Relaxed structures: R-3m NaRhO2(0001) on F-43m GaAs(110)

8 cells of NaRhO2(0001) on 3 of GaAs(110), with [1-100] along [001]; the film is strained by +4.9% and −3.7% in the plane and +0.0% along its normal. The learned potential PET-MAD placed the film on the substrate, for up to three pairs of terminations. DFT then relaxed up to 6 Å on each side of the interface, with the rest of the substrate held and the rest of the film rigid, and the same atoms of each slab alone.

The interface (36 As, 36 Ga, 32 Na, 64 O and 32 Rh atoms), relaxed in r2SCAN+rVV10:
200
Lattice="0 5.6497 0 -11.9848 0 0 0 0 60.48" pbc="T T F"
As -7.998 1.229 7.849
As -4.003 1.229 7.849
As -0.008 1.229 7.849
Ga -9.995 2.421 8.518
Ga -6 2.421 8.518
Ga -2.005 2.421 8.518
Ga -7.991 0.015 10.003
Ga -3.996 0.015 10.003
Ga -0.001 0.015 10.003
As -9.99 4.246 10.103
As -5.995 4.246 10.103
As -2 4.246 10.103
As -7.991 1.387 12.068
As -3.996 1.387 12.068
As -0.001 1.387 12.068
Ga -9.987 2.811 12.1
Ga -5.992 2.811 12.1
Ga -1.998 2.811 12.1
Ga -7.99 0 14.082
Ga -3.995 0 14.082
Ga 0 0 14.082
As -9.987 4.237 14.082
As -5.992 4.237 14.082
As -1.997 4.237 14.082
As -7.99 1.412 16.079
As -3.995 1.412 16.079
As 0 1.412 16.079
Ga -9.987 2.825 16.079
Ga -5.992 2.825 16.079
Ga -1.997 2.825 16.079
Ga -7.99 0 18.077
Ga -3.995 0 18.077
Ga 0 0 18.077
As -9.987 4.237 18.077
As -5.992 4.237 18.077
As -1.997 4.237 18.077
As -7.99 1.412 20.074
As -3.995 1.412 20.074
As 0 1.412 20.074
Ga -9.987 2.825 20.074
Ga -5.992 2.825 20.074
Ga -1.997 2.825 20.074
Ga -7.99 0 22.072
Ga -3.995 0 22.072
Ga 0 0 22.072
As -9.987 4.237 22.072
As -5.992 4.237 22.072
As -1.997 4.237 22.072
As -7.99 1.412 24.069
As -3.995 1.412 24.069
As 0 1.412 24.069
Ga -9.987 2.825 24.069
Ga -5.992 2.825 24.069
Ga -1.997 2.825 24.069
Ga -7.988 5.635 26.049
Ga -3.995 5.635 26.05
As -9.985 4.225 26.089
As -5.992 4.225 26.09
As -1.996 4.224 26.086
Ga -11.983 5.635 26.05
As -11.979 1.428 28.042
As -7.987 1.436 28.035
As -4 1.431 28.04
Ga -9.986 2.864 28.134
Ga -5.991 2.869 28.14
Ga -1.996 2.854 28.124
Ga -11.977 5.257 29.594
Ga -7.985 5.279 29.594
Ga -4.003 5.264 29.593
As -2.001 4.109 30.24
As -9.968 4.109 30.265
As -6.003 4.11 30.278
Na -7.842 3.216 32.802
Na -10.848 3.175 32.879
Na -4.829 3.189 32.853
Na -1.843 3.157 32.915
O -9.332 2.213 34.206
O -6.344 2.215 34.2
O -3.349 2.207 34.225
O -0.346 2.205 34.23
O -7.839 5.001 34.241
O -10.838 5.001 34.259
O -4.84 5.001 34.254
O -1.846 5.001 34.268
Rh -10.83 1.196 35.207
Rh -7.837 1.198 35.193
Rh -4.848 1.197 35.202
Rh -1.847 1.195 35.216
Rh -9.333 4.039 35.232
Rh -6.343 4.039 35.228
Rh -3.348 4.04 35.246
Rh -0.346 4.041 35.25
O -9.33 0.228 36.23
O -6.345 0.228 36.228
O -3.351 0.231 36.239
O -0.344 0.232 36.242
O -10.826 3.026 36.247
O -7.837 3.024 36.237
O -4.851 3.025 36.243
O -1.848 3.027 36.255
Na -9.333 2.078 37.745
Na -6.343 2.077 37.744
Na -3.348 2.081 37.748
Na -0.346 2.081 37.749
Na -10.831 4.906 37.749
Na -7.838 4.903 37.745
Na -4.846 4.905 37.748
Na -1.847 4.907 37.752
O -10.835 1.117 39.257
O -7.839 1.117 39.257
O -4.842 1.117 39.257
O -1.846 1.117 39.257
O -9.337 3.942 39.257
O -6.34 3.942 39.257
O -3.344 3.942 39.257
O -0.348 3.942 39.257
Rh -9.337 0.136 40.28
Rh -6.34 0.136 40.28
Rh -3.344 0.136 40.28
Rh -0.348 0.136 40.28
Rh -10.835 2.961 40.28
Rh -7.838 2.961 40.28
Rh -4.842 2.961 40.28
Rh -1.846 2.961 40.28
O -9.337 1.98 41.303
O -6.341 1.98 41.303
O -3.345 1.98 41.303
O -0.349 1.98 41.303
O -10.835 4.805 41.303
O -7.839 4.805 41.303
O -4.843 4.805 41.303
O -1.847 4.805 41.303
Na -10.835 1.078 42.806
Na -7.839 1.078 42.806
Na -4.843 1.078 42.806
Na -1.846 1.078 42.806
Na -9.337 3.902 42.806
Na -6.341 3.902 42.806
Na -3.344 3.902 42.806
Na -0.348 3.902 42.806
O -9.337 0.175 44.309
O -6.34 0.175 44.309
O -3.344 0.175 44.309
O -0.348 0.175 44.309
O -10.835 3 44.309
O -7.839 3 44.309
O -4.842 3 44.309
O -1.846 3 44.309
Rh -9.337 2.019 45.332
Rh -6.34 2.019 45.332
Rh -3.344 2.019 45.332
Rh -0.348 2.019 45.332
Rh -10.835 4.844 45.332
Rh -7.838 4.844 45.332
Rh -4.842 4.844 45.332
Rh -1.846 4.844 45.332
O -10.835 1.038 46.355
O -7.839 1.038 46.355
O -4.843 1.038 46.355
O -1.847 1.038 46.355
O -9.337 3.863 46.355
O -6.341 3.863 46.355
O -3.345 3.863 46.355
O -0.349 3.863 46.355
Na -9.336 0.083 47.842
Na -6.34 0.083 47.842
Na -3.344 0.083 47.842
Na -0.347 0.083 47.842
Na -10.833 2.911 47.84
Na -7.837 2.911 47.84
Na -4.841 2.911 47.84
Na -1.845 2.911 47.84
O -9.336 1.975 49.315
O -6.34 1.975 49.315
O -3.344 1.975 49.315
O -0.348 1.975 49.315
O -10.835 4.756 49.331
O -7.839 4.756 49.331
O -4.843 4.756 49.331
O -1.847 4.756 49.331
Rh -10.835 0.953 50.32
Rh -7.839 0.953 50.32
Rh -4.843 0.953 50.32
Rh -1.847 0.953 50.32
Rh -9.336 3.799 50.383
Rh -6.34 3.799 50.383
Rh -3.344 3.799 50.383
Rh -0.347 3.799 50.383
O -9.337 5.646 51.342
O -6.341 5.646 51.342
O -3.345 5.646 51.342
O -0.349 5.646 51.342
O -10.835 2.779 51.393
O -7.838 2.779 51.393
O -4.842 2.779 51.393
O -1.846 2.779 51.393
Na -9.334 1.777 52.665
Na -6.338 1.777 52.665
Na -3.342 1.777 52.665
Na -0.346 1.777 52.665

The strained slab of R-3m NaRhO2(0001) alone (32 Na, 64 O and 32 Rh atoms), relaxed in r2SCAN+rVV10:
128
Lattice="0 5.6497 0 -11.9848 0 0 0 0 33.6" pbc="T T F"
Na -10.834 3.217 6.935
Na -7.838 3.218 6.935
Na -4.841 3.218 6.935
Na -1.845 3.218 6.935
O -9.336 2.228 8.193
O -6.34 2.228 8.193
O -3.343 2.228 8.193
O -0.347 2.228 8.193
O -10.834 5.022 8.229
O -7.838 5.022 8.229
O -4.841 5.022 8.229
O -1.845 5.022 8.229
Rh -10.834 1.212 9.199
Rh -7.838 1.212 9.199
Rh -4.841 1.212 9.199
Rh -1.845 1.212 9.199
Rh -9.336 4.059 9.238
Rh -6.34 4.059 9.238
Rh -3.343 4.059 9.238
Rh -0.347 4.059 9.238
O -9.336 0.248 10.23
O -6.34 0.248 10.23
O -3.343 0.248 10.23
O -0.347 0.248 10.23
O -10.834 3.043 10.246
O -7.838 3.043 10.247
O -4.841 3.043 10.247
O -1.845 3.043 10.247
Na -9.336 2.095 11.745
Na -6.34 2.096 11.745
Na -3.343 2.095 11.745
Na -0.347 2.096 11.745
Na -10.834 4.92 11.747
Na -7.838 4.92 11.747
Na -4.841 4.92 11.747
Na -1.845 4.92 11.747
O -10.834 1.133 13.252
O -7.838 1.133 13.252
O -4.842 1.133 13.252
O -1.845 1.133 13.252
O -9.336 3.957 13.252
O -6.34 3.957 13.252
O -3.344 3.957 13.252
O -0.347 3.957 13.252
Rh -9.336 0.152 14.275
Rh -6.34 0.152 14.275
Rh -3.344 0.152 14.275
Rh -0.347 0.152 14.275
Rh -10.834 2.977 14.275
Rh -7.838 2.977 14.275
Rh -4.842 2.977 14.275
Rh -1.845 2.977 14.275
O -9.337 1.996 15.298
O -6.34 1.996 15.298
O -3.344 1.996 15.298
O -0.348 1.996 15.298
O -10.835 4.821 15.298
O -7.838 4.821 15.298
O -4.842 4.821 15.298
O -1.846 4.821 15.298
Na -10.834 1.093 16.801
Na -7.838 1.093 16.801
Na -4.842 1.093 16.801
Na -1.846 1.093 16.801
Na -9.336 3.918 16.801
Na -6.34 3.918 16.801
Na -3.344 3.918 16.801
Na -0.348 3.918 16.801
O -9.336 0.191 18.304
O -6.34 0.191 18.304
O -3.344 0.191 18.304
O -0.347 0.191 18.304
O -10.834 3.016 18.304
O -7.838 3.016 18.304
O -4.842 3.016 18.304
O -1.845 3.016 18.304
Rh -9.336 2.035 19.327
Rh -6.34 2.035 19.327
Rh -3.344 2.035 19.327
Rh -0.347 2.035 19.327
Rh -10.834 4.86 19.327
Rh -7.838 4.86 19.327
Rh -4.842 4.86 19.327
Rh -1.845 4.86 19.327
O -10.835 1.054 20.35
O -7.838 1.054 20.35
O -4.842 1.054 20.35
O -1.846 1.054 20.35
O -9.337 3.879 20.35
O -6.34 3.879 20.35
O -3.344 3.879 20.35
O -0.348 3.879 20.35
Na -9.335 0.098 21.837
Na -6.339 0.098 21.837
Na -3.343 0.098 21.837
Na -0.347 0.098 21.837
Na -10.833 2.927 21.835
Na -7.836 2.927 21.835
Na -4.84 2.927 21.835
Na -1.844 2.927 21.835
O -9.336 1.99 23.311
O -6.34 1.99 23.311
O -3.343 1.99 23.311
O -0.347 1.99 23.311
O -10.835 4.772 23.326
O -7.839 4.772 23.326
O -4.842 4.772 23.326
O -1.846 4.772 23.326
Rh -10.835 0.969 24.315
Rh -7.838 0.969 24.315
Rh -4.842 0.969 24.315
Rh -1.846 0.969 24.315
Rh -9.335 3.815 24.379
Rh -6.339 3.815 24.379
Rh -3.343 3.815 24.379
Rh -0.347 3.815 24.379
O -9.337 0.012 25.337
O -6.34 0.012 25.337
O -3.344 0.012 25.337
O -0.348 0.012 25.337
O -10.834 2.795 25.389
O -7.838 2.795 25.389
O -4.841 2.795 25.389
O -1.845 2.795 25.389
Na -9.334 1.792 26.66
Na -6.337 1.792 26.66
Na -3.341 1.792 26.66
Na -0.345 1.792 26.66
